Relaxed structures: R-3m LiPb(11-20) on I-42m Cu2CdSiTe4(110)

6 cells of LiPb(11-20) on 2 of Cu2CdSiTe4(110), with [1-10-4] along [1-10]; the film is strained by +0.1% and −3.3% in the plane and +1.9% along its normal. The learned potential PET-MAD placed the film on the substrate, for up to three pairs of terminations. DFT then relaxed up to 6 Å on each side of the interface, with the rest of the substrate held and the rest of the film rigid, and the same atoms of each slab alone.

The interface (12 Cd, 24 Cu, 30 Li, 30 Pb, 12 Si and 48 Te atoms), relaxed in r2SCAN+rVV10:
156
Lattice="5.1213 6.9759 0 -9.5022 6.9759 0 0 0 51.2" pbc="T T F"
Te -0.789 0.989 6.716
Te -2.98 7.965 6.716
Cu -5.198 7.498 7.531
Cu 2.113 7.498 7.531
Te -1.841 4.468 8.659
Te -4.031 11.444 8.659
Si -2.203 6.983 8.83
Si 5.109 6.983 8.83
Te -7.032 7.687 9.112
Te 0.279 7.687 9.112
Cd -4.21 3.408 9.533
Cd -6.401 10.384 9.533
Te -1.193 0.952 10.915
Te -3.383 7.928 10.915
Cu -1.245 3.551 10.986
Cu -3.436 10.527 10.986
Cu -5.723 6.955 11.198
Cu 1.588 6.955 11.198
Te 1.244 4.426 11.335
Te -0.946 11.402 11.335
Cd 0 0 13.293
Si -4.751 3.488 13.293
Si 2.561 3.488 13.293
Te -2.293 4.148 13.293
Cd -2.19 6.976 13.293
Te -6.835 7.921 13.293
Te 0.477 7.921 13.293
Te -4.483 11.124 13.293
Te -6.034 4.43 15.28
Te 1.278 4.43 15.28
Cu -1.095 3.488 15.457
Cu -5.846 6.976 15.457
Cu 1.465 6.976 15.457
Cu -3.286 10.464 15.457
Te -1.283 0.942 15.633
Te -3.473 7.918 15.633
Si 0 0 17.62
Cd -4.751 3.488 17.62
Cd 2.561 3.488 17.62
Te -2.084 4.433 17.62
Si -2.19 6.976 17.62
Te -7.044 7.636 17.62
Te 0.268 7.636 17.62
Te -4.274 11.409 17.62
Te -1.283 0.942 19.607
Te -3.473 7.918 19.607
Cu -1.095 3.488 19.784
Cu -5.846 6.976 19.784
Cu 1.465 6.976 19.784
Cu -3.286 10.464 19.784
Te -6.034 4.429 19.96
Te 1.278 4.43 19.96
Cd 0 0 21.947
Si -4.751 3.488 21.947
Si 2.561 3.488 21.947
Te -2.293 4.148 21.947
Cd -2.19 6.976 21.947
Te -6.835 7.921 21.947
Te 0.477 7.921 21.947
Te -4.483 11.124 21.947
Te -6.034 4.429 23.934
Te 1.278 4.43 23.934
Cu -1.095 3.488 24.111
Cu -5.846 6.976 24.111
Cu 1.465 6.976 24.111
Cu -3.286 10.464 24.111
Te -1.283 0.942 24.287
Te -3.473 7.918 24.287
Si 0 0 26.274
Cd -4.751 3.488 26.274
Cd 2.561 3.488 26.274
Te -2.084 4.433 26.274
Si -2.19 6.976 26.274
Te -7.044 7.636 26.274
Te 0.268 7.636 26.274
Te -4.274 11.409 26.274
Te -1.234 0.952 28.324
Te -3.458 7.911 28.315
Cu -1.041 3.509 28.426
Cu -5.836 6.978 28.419
Cu 1.494 7.036 28.453
Cu -3.311 10.477 28.466
Te -0.924 11.413 28.51
Te 1.323 4.491 28.566
Si -4.574 3.491 30.356
Te -6.936 7.933 30.519
Si -6.906 10.443 30.499
Te -2.197 4.339 30.553
Te 0.553 7.954 30.681
Te -4.458 11.239 30.674
Cd -2.321 7.617 30.962
Cd -0.335 0.525 31.085
Cu -1.112 2.787 32.327
Te -5.836 4.578 32.256
Li -4.979 7.443 32.317
Te 1.198 4.139 32.529
Cu -3.413 9.682 32.522
Li 0.659 9.254 33.296
Li -3.981 12.468 33.33
Pb 3.215 7.545 33.836
Pb -2.247 7.512 34.029
Li 0.476 6.187 34.196
Li 0.634 2.137 34.263
Pb -5.641 10.047 34.337
Li -4.409 5.322 34.456
Pb -6.811 7.105 34.641
Pb -1.972 3.792 34.682
Pb -2.232 10.562 34.891
Li 2.886 5.534 36.511
Pb -9.257 7.202 36.63
Pb -4.316 7.427 36.606
Pb -4.376 3.609 36.919
Pb 0.367 3.782 36.95
Pb 0.575 7.268 37.029
Li -2.004 1.892 37.089
Li -6.715 5.497 37.136
Li -1.982 5.61 37.056
Li -6.827 8.963 37.067
Li -1.805 8.889 37.183
Pb -4.361 10.822 37.237
Li 0.236 1.98 39.555
Pb -2.139 3.723 39.555
Li -4.515 5.467 39.555
Li 0.359 5.467 39.555
Pb -6.891 7.211 39.555
Pb -2.016 7.211 39.555
Pb 2.858 7.211 39.555
Li -4.392 8.955 39.555
Li 0.483 8.955 39.555
Pb -6.767 10.699 39.555
Pb -1.893 10.699 39.555
Li -4.268 12.443 39.555
Li -2.201 1.982 42.032
Li -6.952 5.47 42.032
Li -2.078 5.47 42.032
Li 2.797 5.47 42.032
Li -6.829 8.958 42.032
Li -1.954 8.958 42.032
Pb -4.577 3.723 42.119
Pb 0.297 3.723 42.119
Pb -9.328 7.211 42.119
Pb -4.454 7.211 42.119
Pb 0.421 7.211 42.119
Pb -4.33 10.699 42.119
Li 0.23 1.984 44.588
Pb -2.148 3.728 44.578
Pb 2.727 3.728 44.578
Li -4.521 5.472 44.588
Li 0.354 5.472 44.588
Pb -6.899 7.216 44.578
Pb -2.024 7.216 44.578
Pb 2.85 7.216 44.578
Li -4.398 8.96 44.588
Li 0.477 8.96 44.588
Pb -1.901 10.704 44.578
Li -4.274 12.448 44.588

The strained slab of R-3m LiPb(11-20) alone (30 Li and 30 Pb atoms), relaxed in r2SCAN+rVV10:
60
Lattice="5.1213 6.9759 0 -9.5022 6.9759 0 0 0 24" pbc="T T F"
Li 0.418 1.997 6.893
Li -4.339 5.478 6.88
Li 0.535 5.49 6.88
Li -4.222 8.964 6.883
Li 0.658 8.973 6.897
Li -4.093 12.464 6.865
Pb -1.957 3.72 6.99
Pb -6.7 7.241 6.989
Pb -1.828 7.25 6.993
Pb 3.05 7.252 6.99
Pb -6.587 10.703 6.991
Pb -1.718 10.697 6.985
Pb -4.328 3.746 9.393
Pb 0.548 3.748 9.391
Pb -9.081 7.214 9.389
Pb -4.208 7.216 9.391
Pb 0.666 7.219 9.395
Pb -4.087 10.722 9.383
Li -1.937 1.998 9.541
Li -6.697 5.478 9.525
Li -1.82 5.484 9.524
Li 3.054 5.488 9.527
Li -6.572 8.97 9.537
Li -1.698 8.977 9.54
Li 0.441 1.995 12.021
Pb -1.934 3.739 12.021
Li -4.31 5.482 12.021
Li 0.564 5.483 12.021
Pb -6.686 7.227 12.021
Pb -1.811 7.227 12.021
Pb 3.063 7.227 12.021
Li -4.187 8.97 12.021
Li 0.688 8.97 12.021
Pb -6.562 10.714 12.021
Pb -1.688 10.714 12.021
Li -4.063 12.458 12.021
Li -1.996 1.997 14.498
Li -6.747 5.485 14.498
Li -1.873 5.485 14.498
Li 3.002 5.485 14.498
Li -6.624 8.973 14.498
Li -1.749 8.973 14.498
Pb -4.372 3.738 14.585
Pb 0.502 3.738 14.585
Pb -9.123 7.226 14.585
Pb -4.249 7.226 14.585
Pb 0.626 7.226 14.585
Pb -4.125 10.714 14.585
Pb -1.943 3.743 17.044
Pb -6.694 7.231 17.044
Pb -1.819 7.231 17.044
Pb 3.055 7.231 17.044
Pb -6.571 10.719 17.044
Pb -1.696 10.719 17.044
Li 0.435 1.999 17.054
Li -4.316 5.487 17.054
Li 0.558 5.487 17.054
Li -4.193 8.975 17.054
Li 0.682 8.975 17.054
Li -4.069 12.463 17.054
